Relaxed surfaces of Hf2Si3As (Cmcm)

Miller indices refer to the conventional cell with roughly a = 3.6 Å, b = 31.0 Å, c = 3.6 Å. A slab's termination, or an adsorbate's site, needn't be the most stable one. Unless it was free, the lattice is the bulk crystal's, which may come from another functional.

A (010) slab (2 As, 4 Hf and 6 Si atoms), relaxed in r2SCAN:
12
Lattice="3.6125 0 0 0 3.6253 0 0 0 28.5894" pbc="T T F"
As 0.903 0 7.588
Hf 2.709 1.813 8.479
Si 2.709 0 10.619
Si 0.903 1.813 10.623
Hf 0.903 0 12.748
Si 2.709 1.813 13.511
Si 0.903 1.813 15.079
Hf 2.709 0 15.842
Si 0.903 0 17.97
Si 2.709 1.813 17.966
Hf 0.903 1.813 20.11
As 2.709 0 21.001

A (010) slab with H added as an adsorbate (4 As, 1 H, 8 Hf and 12 Si atoms), relaxed in r2SCAN with the first 16 atoms held:
25
Lattice="3.6125 3.6253 0 -3.6125 3.6253 0 0 0 28.5894" pbc="T T F"
As -2.709 3.625 6.338
As 0.903 3.625 6.338
Hf -0.903 1.813 7.229
Hf -0.903 5.438 7.229
Si 0.903 1.813 9.373
Si -0.903 3.625 9.369
Si 2.709 3.625 9.369
Si 0.903 5.438 9.373
Hf -2.709 3.625 11.498
Hf 0.903 3.625 11.498
Si -0.903 1.813 12.261
Si -0.903 5.438 12.261
Si 0.903 1.813 13.829
Si 0.903 5.438 13.829
Hf -0.903 3.625 14.592
Hf 2.709 3.625 14.592
Si -0.904 1.815 16.725
Si -2.708 3.625 16.731
Si 0.9 3.625 16.734
Si -0.904 5.436 16.725
Hf 0.901 1.811 18.87
Hf 0.901 5.441 18.87
As -0.902 3.626 19.837
As 2.705 3.626 19.832
H -0.902 3.625 21.343

A (010) slab with OH added as an adsorbate (4 As, 1 H, 8 Hf, 1 O and 12 Si atoms), relaxed in r2SCAN with the first 16 atoms held:
26
Lattice="3.6125 3.6253 0 -3.6125 3.6253 0 0 0 28.5894" pbc="T T F"
As -2.709 3.625 6.338
As 0.903 3.625 6.338
Hf -0.903 1.813 7.229
Hf -0.903 5.438 7.229
Si 0.903 1.813 9.373
Si -0.903 3.625 9.369
Si 2.709 3.625 9.369
Si 0.903 5.438 9.373
Hf -2.709 3.625 11.498
Hf 0.903 3.625 11.498
Si -0.903 1.813 12.261
Si -0.903 5.438 12.261
Si 0.903 1.813 13.829
Si 0.903 5.438 13.829
Hf -0.903 3.625 14.592
Hf 2.709 3.625 14.592
Si -0.903 1.816 16.724
Si -2.706 3.625 16.733
Si 0.9 3.625 16.733
Si -0.903 5.435 16.724
Hf 0.904 1.81 18.866
Hf 0.904 5.44 18.866
As -0.899 3.625 19.775
As 2.705 3.625 19.856
O -0.988 3.625 21.589
H -0.09 3.625 21.944

A (010) slab with OH added as an adsorbate (4 As, 1 H, 8 Hf, 1 O and 12 Si atoms), relaxed in r2SCAN with the first 16 atoms held:
26
Lattice="3.6125 3.6253 0 -3.6125 3.6253 0 0 0 28.5894" pbc="T T F"
As -2.709 3.625 6.338
As 0.903 3.625 6.338
Hf -0.903 1.813 7.229
Hf -0.903 5.438 7.229
Si 0.903 1.813 9.373
Si -0.903 3.625 9.369
Si 2.709 3.625 9.369
Si 0.903 5.438 9.373
Hf -2.709 3.625 11.498
Hf 0.903 3.625 11.498
Si -0.903 1.813 12.261
Si -0.903 5.438 12.261
Si 0.903 1.813 13.829
Si 0.903 5.438 13.829
Hf -0.903 3.625 14.592
Hf 2.709 3.625 14.592
Si -0.896 1.818 16.736
Si -2.71 3.63 16.72
Si 0.898 3.621 16.741
Si -0.906 5.442 16.713
Hf 0.915 5.427 18.838
Hf 0.962 1.761 18.915
As -0.895 3.62 19.706
As 2.746 3.596 19.823
O -1.755 4.554 21.115
H -2.44 3.971 21.483
